Relaxed structures from a DFT study of O at the coincidence interface of Ir(111) with N-terminated WC-type TaN(0001)

They can include metastable forms and reference structures, such as a clean host or a free molecule. Learned potentials proposed many of the starting structures, and made any amorphous part.

A slab (Ir93N52Ta39), relaxed in r2SCAN with the first 42 atoms held:
184
Lattice="10.8748 0 0 -5.4374 9.4178 0 0 0 33.91" pbc="T T F"
Ta 2.518 2.429 13.333
Ta 5.437 3.144 13.303
Ta 8.373 3.817 13.319
Ta 0.431 4.548 13.342
Ta 3.359 5.335 13.327
Ta 6.307 6.026 13.291
Ta -1.634 6.714 13.327
Ta -3.7 8.926 13.334
Ta 4.614 0.254 13.359
Ta 7.546 0.942 13.377
Ta -0.363 1.655 13.379
Ta 1.271 7.481 13.382
Ta 4.24 8.224 13.37
N 5.052 4.891 14.431
N -2.933 5.482 14.431
N 1.413 1.151 14.546
N 4.171 2.059 14.496
N 7.041 2.669 14.458
N -0.926 3.288 14.507
N 2.119 4.188 14.505
N -0.013 6.172 14.508
N 3.01 7.044 14.493
N 6.004 7.678 14.458
N -2.02 8.349 14.47
N 9.274 0.473 14.604
N 0.789 9.212 14.569
Ir 5.238 0.463 16.293
Ir -0.283 5.341 16.341
Ir 3.671 7.456 16.347
Ir 2.227 0.54 16.417
Ir 7.886 0.484 16.431
Ir 10.448 0.524 16.398
Ir 3.841 2.701 16.404
Ir 6.597 2.845 16.402
Ir -1.568 2.986 16.433
Ir 2.414 5.045 16.368
Ir 5.122 5.132 16.416
Ir -3.023 5.276 16.419
Ir 6.372 7.576 16.43
Ir -1.763 7.695 16.357
Ir 1.035 7.58 16.478
Ir 1.052 2.857 16.555
Ta 6.297 6.023 5.77
N 5.024 4.77 6.344
N -2.859 5.545 6.351
N 5.847 7.745 6.363
N 1.243 1.107 6.547
N 4.217 1.941 6.54
N 7.104 2.728 6.52
N -0.868 3.438 6.548
N 2.207 4.099 6.54
N -0.006 6.261 6.548
N 3.044 6.971 6.527
N -2.133 8.367 6.52
N 9.24 0.444 6.558
N 0.858 9.16 6.578
Ta 4.576 0.197 7.515
Ta 7.547 1.006 7.526
Ta -0.416 1.768 7.548
Ta 2.463 2.335 7.538
Ta 5.415 3.112 7.54
Ta 8.381 3.885 7.54
Ta 0.538 4.549 7.539
Ta 3.406 5.288 7.538
Ta -1.618 6.715 7.547
Ta 1.33 7.45 7.526
Ta -3.773 8.895 7.546
Ta 4.217 8.243 7.565
N 9.206 0.492 9.125
N 1.291 1.225 9.128
N 4.196 1.889 9.104
N 7.128 2.609 9.095
N -0.793 3.334 9.129
N 2.079 4.095 9.122
N 4.93 4.715 9.068
N -2.753 5.497 9.072
N 0.059 6.278 9.113
N 2.931 7.023 9.106
N 5.842 7.867 9.086
N -2.037 8.449 9.095
N 0.866 9.164 9.13
Ta 6.298 6.027 10.304
Ta 5.444 3.123 10.448
Ta 4.631 0.227 10.479
Ta 7.549 0.948 10.493
Ta -0.393 1.68 10.499
Ta 2.528 2.402 10.481
Ta 8.4 3.845 10.456
Ta 0.446 4.575 10.483
Ta 3.362 5.299 10.456
Ta -1.634 6.739 10.457
Ta 1.282 7.483 10.493
Ta 4.213 8.216 10.478
Ta -3.741 8.933 10.464
N 5.045 4.837 11.811
N -2.913 5.539 11.815
N 5.893 7.709 11.836
N 9.235 0.464 11.918
N 1.287 1.193 11.885
N 4.205 1.927 11.874
N 7.129 2.625 11.868
N -0.817 3.354 11.882
N 2.106 4.106 11.872
N 0.027 6.267 11.891
N 2.944 7.005 11.892
N -2.051 8.445 11.871
N 0.861 9.167 11.918
Ir 2.422 2.053 18.638
Ir 5.157 2.052 18.586
Ir 7.867 2.094 18.606
Ir 1.047 4.442 18.623
Ir 3.784 4.391 18.592
Ir 6.495 4.429 18.582
Ir -1.67 4.474 18.61
Ir 2.4 6.744 18.591
Ir -3.052 6.805 18.592
Ir -0.338 6.806 18.605
Ir 5.099 6.754 18.592
Ir -4.44 9.128 18.623
Ir -1.695 9.15 18.572
Ir 1.053 9.143 18.603
Ir 3.757 9.119 18.612
Ir -0.323 2.085 18.654
Ir 1.047 1.291 20.845
Ir 3.769 1.277 20.811
Ir 6.479 1.28 20.815
Ir 9.193 1.285 20.831
Ir 2.411 3.635 20.812
Ir 5.129 3.635 20.814
Ir 7.84 3.643 20.815
Ir -0.313 3.66 20.834
Ir -1.681 6.007 20.829
Ir 1.047 5.995 20.83
Ir 3.758 5.987 20.813
Ir 6.477 5.995 20.813
Ir -3.034 8.35 20.826
Ir 2.396 8.347 20.81
Ir 5.104 8.344 20.826
Ir -0.316 8.353 20.833
Ir 5.129 0.495 23.044
Ir 7.841 0.494 23.044
Ir 3.767 2.859 23.042
Ir 6.481 2.858 23.043
Ir 2.392 5.216 23.045
Ir 5.12 5.203 23.041
Ir 7.84 5.215 23.044
Ir 3.761 7.558 23.035
Ir 6.483 7.559 23.05
Ir 2.413 0.511 23.057
Ir 10.558 0.496 23.068
Ir 1.053 2.859 23.062
Ir 9.195 2.856 23.054
Ir -0.315 5.207 23.06
Ir -1.682 7.578 23.063
Ir 1.039 7.566 23.068
Ir -0.301 2.073 25.234
Ir 7.816 2.061 25.238
Ir -1.662 4.434 25.235
Ir -3.018 6.791 25.241
Ir 5.103 6.761 25.236
Ir -4.383 9.146 25.234
Ir 3.757 9.127 25.225
Ir 2.422 2.081 25.254
Ir 5.122 2.074 25.272
Ir 3.765 4.425 25.27
Ir 6.449 4.407 25.276
Ir 1.038 4.471 25.287
Ir -0.316 6.784 25.293
Ir 2.348 6.776 25.285
Ir -1.638 9.113 25.291
Ir 1.011 9.091 25.295
Ir 1.074 1.306 27.417
Ir 3.798 1.292 27.379
Ir 6.441 1.278 27.384
Ir 9.206 1.298 27.416
Ir -0.349 3.607 27.393
Ir 7.854 3.605 27.386
Ir 2.424 3.674 27.376
Ir -1.807 5.921 27.382
Ir 3.735 5.96 27.381
Ir 6.456 6.026 27.386
Ir -3.084 8.338 27.395
Ir 5.132 8.348 27.414
Ir 2.517 8.414 27.384
